Computed properties of Sc2SeTe2 (P-6m2)

Sc2SeTe2 was derived from Y2SeTe2 (P-6m2; itself a randomly generated crystal) by replacing Y by Sc.

PBE: plane-wave DFT (Quantum ESPRESSO), gave the structure
PET-OMat-S: machine-learned potential, relaxed for itself
PBE+D3(BJ): plane-wave DFT (our DFT code), relaxed for itself

Computing times, on virtual CPUs of a shared Intel Xeon (Granite Rapids) server
Method | k-points | One run
PBE (Quantum ESPRESSO) | 9×9×4 | 78 s on 8 CPUs
PBE+D3(BJ) (our DFT code) | 9×9×4 | not given
PET-OMat-S | n/a | under 1 s on 1 CPU
One run is the wall time to compute the 5-atom cell from scratch, at fixed geometry with those k-points, plus any analysis of its bands, orbitals and charges, which differs between methods.

The density of states is a broadened average over interpolated bands, and can be 20% or more from the value at the Fermi level itself. The orbitals' densities at the program's own Fermi level add up to more than the PBE density of states. Two such values in three are over 10% too low, and some by half.

The crystal is hexagonal (P-6m2). Its primitive cell in POSCAR format:
Sc2SeTe2
1.0
4.3593 0 0
-2.1796 3.7752 0
0 0 9.3668
Se Sc Te
1 2 2
Direct
0 0 0.5
0.3333 0.6667 0
0.6667 0.3333 0.5
0.6667 0.3333 0.1827
0.6667 0.3333 0.8173

At 0 K, PBE+D3(BJ) finds no imaginary vibration at the zone centre.

Property | Method and value
Formation energy (eV/atom) | PBE gives −1.200, PET-OMat-S gives −1.202, PBE+D3(BJ) gives −1.165
Volume per atom (Å³) | PBE gives 30.83, PET-OMat-S gives 30.90, PBE+D3(BJ) gives 29.56
Bulk modulus (GPa) | PET-OMat-S gives 50, PBE+D3(BJ) gives 54
Density of states at E_F (states/eV per atom) | PBE gives 0.06, PBE+D3(BJ) gives 0.06
Shear modulus (GPa) | PET-OMat-S gives 17, PBE+D3(BJ) gives 17
Highest phonon at Γ (cm⁻¹) | PET-OMat-S gives 296, PBE+D3(BJ) gives 317

It has no band gap in PBE, and the states at the Fermi level are mainly Sc d.